Relaxed crystal structures

SrPb2Cl6 (Pnnm), relaxed in r2SCAN:
{"group": "Pnnm", "cell": {"a": 6.456, "b": 7.56, "c": 12.441}, "sites": [["Sr", "2a", 0, 0, 0], ["Pb", "4f", 0, 0.5, 0.177], ["Cl", "4g", 0.2212, 0.3339, 0], ["Cl", "8h", 0.2415, 0.8235, 0.1644]]}

SrPb2Cl6 (Pnma), relaxed in r2SCAN:
{"group": "Pnma", "cell": {"a": 7.604, "b": 13.716, "c": 9.101}, "sites": [["Sr", "4c", 0.2447, 0.25, 0.1023], ["Pb", "8d", 0.2374, 0.5844, 0.0961], ["Cl", "4c", 0.1396, 0.25, 0.4191], ["Cl", "8d", 0.1428, 0.5821, 0.4244], ["Cl", "4c", 0.0117, 0.25, 0.8395], ["Cl", "8d", 0.0194, 0.5861, 0.8396]]}

SrGa2Br6 (R3), relaxed in r2SCAN:
{"group": "R3", "cell": {"a": 7.131, "c": 22.8}, "sites": [["Sr", "3a", 0, 0, 0], ["Ga", "3a", 0, 0, 0.2805], ["Ga", "3a", 0, 0, 0.3851], ["Br", "9b", 0.0336, 0.3421, 0.0903], ["Br", "9b", 0.036, 0.6959, 0.9087]]}

SrGa2Br6 (P42/m), relaxed in r2SCAN:
{"group": "P4_2/m", "cell": {"a": 8.191, "c": 11.043}, "sites": [["Sr", "2e", 0, 0, 0.25], ["Ga", "4j", 0.3633, 0.9461, 0], ["Br", "4j", 0.1588, 0.1615, 0], ["Br", "8k", 0.293, 0.7848, 0.1724]]}
